Relaxed crystal structures

ZrMo3 (Pm-3n), relaxed in r2SCAN:
{"group": "Pm-3n", "cell": {"a": 5.178}, "sites": [["Mo", "6c", 0.25, 0, 0.5], ["Zr", "2a", 0, 0, 0]]}

Mo3Be (Pm-3n), relaxed in PBE:
{"group": "Pm-3n", "cell": {"a": 4.839}, "sites": [["Mo", "6c", 0.25, 0, 0.5], ["Be", "2a", 0, 0, 0]]}

Mo3Zn (Pm-3n), relaxed in r2SCAN:
{"group": "Pm-3n", "cell": {"a": 4.929}, "sites": [["Mo", "6c", 0.25, 0, 0.5], ["Zn", "2a", 0, 0, 0]]}

Mo3Sb (Pm-3n), relaxed in PBE:
{"group": "Pm-3n", "cell": {"a": 5.114}, "sites": [["Mo", "6c", 0.25, 0, 0.5], ["Sb", "2a", 0, 0, 0]]}
